Relaxed structures: P4/nmm PrOI(001) on Pnma CsPbBr3(010)

4 cells of PrOI(001) on 1 of CsPbBr3(010), with [010] along [001]; the film is strained by +2.7% and −3.3% in the plane and +1.1% along its normal. The learned potential PET-MAD placed the film on the substrate, for up to three pairs of terminations. DFT then relaxed up to 6 Å on each side of the interface, with the rest of the substrate held and the rest of the film rigid, and the same atoms of each slab alone.

The interface (24 Br, 8 Cs, 16 I, 16 O, 8 Pb and 16 Pr atoms), relaxed in r2SCAN+rVV10:
88
Lattice="7.9385 0 0 0 8.429 0 0 0 53.76" pbc="T T F"
Br 1.505 2.503 7.142
Br 2.477 6.724 7.142
Pb 3.928 4.142 7.365
Pb 0.044 8.354 7.365
Br 5.606 1.722 7.923
Br 6.309 5.936 7.93
Br 0.515 0.004 10.191
Cs 7.768 3.653 10.241
Br 3.457 4.221 10.195
Cs 4.153 7.87 10.24
Br 5.476 1.653 12.787
Br 6.432 5.868 12.787
Pb 0 0 13.195
Pb 3.969 4.215 13.195
Br 1.507 2.561 13.604
Br 2.463 6.776 13.604
Cs 3.791 0.582 16.135
Br 4.482 4.184 16.135
Cs 0.179 4.796 16.135
Br 7.426 8.398 16.135
Br 1.507 2.561 18.666
Br 2.463 6.776 18.666
Pb 0 0 19.074
Pb 3.969 4.215 19.074
Br 5.476 1.653 19.482
Br 6.432 5.868 19.482
Br 0.513 0.031 22.013
Cs 7.76 3.633 22.013
Br 3.457 4.245 22.013
Cs 4.148 7.847 22.013
Br 5.492 1.65 24.59
Br 6.407 5.865 24.589
Pb 3.964 4.203 25.019
Pb 7.935 8.417 25.019
Br 1.528 2.514 25.312
Br 2.43 6.728 25.313
Cs 3.943 0.471 27.64
Cs 0.013 4.685 27.64
Br 4.218 4.172 27.968
Br 7.676 8.387 27.966
I 5.948 2.148 30.904
I 1.968 2.158 30.874
I 1.98 6.372 30.874
I 5.938 6.363 30.904
Pr 3.96 0.045 32.792
Pr 7.925 0.044 32.769
Pr 3.96 4.259 32.769
Pr 7.925 4.26 32.792
O 3.957 2.152 33.936
O 7.928 2.152 33.937
O 3.957 6.367 33.937
O 7.928 6.366 33.936
O 1.971 0.045 34.005
O 5.945 0.044 34.011
O 1.976 4.26 34.005
O 5.94 4.259 34.011
Pr 1.973 2.152 35.161
Pr 5.942 2.152 35.161
Pr 1.973 6.367 35.161
Pr 5.942 6.367 35.161
I 3.958 0.044 37.037
I 7.928 0.044 37.037
I 3.958 4.259 37.037
I 7.928 4.259 37.037
I 1.974 2.152 40.257
I 5.943 2.152 40.257
I 1.974 6.366 40.257
I 5.943 6.366 40.257
Pr 3.958 0.044 42.136
Pr 7.927 0.044 42.136
Pr 3.958 4.259 42.136
Pr 7.927 4.259 42.136
O 3.957 2.152 43.34
O 7.926 2.152 43.34
O 3.957 6.367 43.34
O 7.926 6.367 43.34
O 1.972 0.045 43.381
O 5.941 0.045 43.381
O 1.972 4.26 43.381
O 5.941 4.26 43.381
Pr 1.968 2.151 44.577
Pr 5.937 2.151 44.577
Pr 1.968 6.365 44.577
Pr 5.937 6.365 44.577
I 3.954 0.046 46.513
I 7.923 0.046 46.513
I 3.954 4.26 46.513
I 7.923 4.26 46.513

The strained slab of P4/nmm PrOI(001) alone (16 I, 16 O and 16 Pr atoms), relaxed in r2SCAN+rVV10:
48
Lattice="7.9385 0 0 0 8.429 0 0 0 28.8" pbc="T T F"
I 1.973 2.154 6.634
I 5.941 2.153 6.634
I 1.972 6.368 6.634
I 5.94 6.368 6.634
Pr 3.956 0.046 8.533
Pr 7.926 0.046 8.533
Pr 3.956 4.261 8.533
Pr 7.926 4.261 8.533
O 3.956 2.154 9.686
O 7.926 2.154 9.686
O 3.956 6.368 9.686
O 7.926 6.368 9.686
O 1.972 0.046 9.759
O 5.941 0.046 9.759
O 1.972 4.261 9.759
O 5.941 4.261 9.759
Pr 1.972 2.154 10.913
Pr 5.941 2.154 10.913
Pr 1.972 6.368 10.913
Pr 5.941 6.368 10.913
I 3.957 0.046 12.789
I 7.926 0.046 12.789
I 3.957 4.261 12.789
I 7.926 4.261 12.789
I 1.972 2.154 16.009
I 5.942 2.154 16.009
I 1.972 6.368 16.009
I 5.942 6.368 16.009
Pr 3.957 0.046 17.888
Pr 7.926 0.046 17.888
Pr 3.957 4.261 17.888
Pr 7.926 4.261 17.888
O 1.97 0.047 19.133
O 5.94 0.047 19.133
O 3.955 2.154 19.092
O 7.925 2.154 19.092
O 1.97 4.262 19.133
O 5.94 4.262 19.133
O 3.955 6.369 19.092
O 7.925 6.369 19.092
Pr 1.966 2.153 20.329
Pr 5.935 2.153 20.329
Pr 1.966 6.367 20.329
Pr 5.935 6.367 20.329
I 3.952 0.047 22.265
I 7.921 0.047 22.265
I 3.952 4.262 22.265
I 7.921 4.262 22.265

The interface (24 Br, 8 Cs, 16 I, 16 O, 8 Pb and 16 Pr atoms), relaxed in r2SCAN+rVV10:
88
Lattice="7.9385 0 0 0 8.429 0 0 0 53.76" pbc="T T F"
Br 0.334 0.029 7.019
Br 3.622 4.257 7.024
Cs 7.91 3.66 7.306
Cs 4.011 7.874 7.306
Br 5.485 1.664 9.626
Br 6.424 5.88 9.628
Pb 3.96 4.213 9.947
Pb 0.011 8.424 9.943
Br 1.503 2.573 10.416
Br 2.468 6.785 10.415
Cs 3.791 0.582 12.978
Br 4.482 4.184 12.978
Cs 0.179 4.796 12.978
Br 7.426 8.398 12.978
Br 1.507 2.561 15.509
Br 2.463 6.776 15.509
Pb 0 0 15.917
Pb 3.969 4.215 15.917
Br 5.476 1.653 16.325
Br 6.432 5.868 16.325
Br 0.513 0.031 18.856
Cs 7.76 3.633 18.856
Br 3.457 4.245 18.856
Cs 4.148 7.847 18.856
Br 5.476 1.653 21.387
Br 6.432 5.868 21.387
Pb 0 0 21.796
Pb 3.969 4.215 21.796
Br 1.507 2.561 22.204
Br 2.463 6.776 22.204
Cs 3.755 0.553 24.806
Br 4.475 4.181 24.753
Cs 0.169 4.772 24.787
Br 7.39 8.413 24.751
Br 1.587 2.498 27.181
Br 2.309 6.701 27.175
Pb 7.851 0.081 27.602
Pb 3.992 4.29 27.601
Br 6.394 5.913 27.92
Br 5.437 1.682 27.959
I 7.821 3.812 31.044
I 3.839 8.028 31.041
I 3.834 3.835 31.061
I 7.825 8.048 31.066
Pr 1.857 1.716 32.943
Pr 5.83 1.716 32.934
Pr 1.86 5.931 32.942
Pr 5.827 5.93 32.935
O 1.862 3.824 34.095
O 5.826 3.824 34.087
O 1.857 8.038 34.095
O 5.831 8.038 34.087
O 3.846 1.719 34.16
O 7.811 1.714 34.165
O 3.845 5.929 34.165
O 7.811 5.933 34.161
Pr 3.844 3.824 35.319
Pr 7.813 3.824 35.319
Pr 3.844 8.038 35.319
Pr 7.813 8.038 35.319
I 1.859 1.716 37.196
I 5.829 1.716 37.196
I 1.859 5.931 37.196
I 5.829 5.931 37.196
I 3.844 3.824 40.416
I 7.814 3.824 40.416
I 3.844 8.038 40.416
I 7.814 8.038 40.416
Pr 1.859 1.716 42.294
Pr 5.828 1.716 42.294
Pr 1.859 5.931 42.294
Pr 5.828 5.931 42.294
O 3.842 1.717 43.54
O 7.811 1.717 43.54
O 1.858 3.824 43.498
O 5.827 3.824 43.498
O 3.842 5.932 43.54
O 7.811 5.932 43.54
O 1.858 8.039 43.498
O 5.827 8.039 43.498
Pr 3.838 3.823 44.735
Pr 7.807 3.823 44.735
Pr 3.838 8.037 44.735
Pr 7.807 8.037 44.735
I 1.855 1.717 46.672
I 5.824 1.717 46.672
I 1.855 5.932 46.672
I 5.824 5.932 46.672
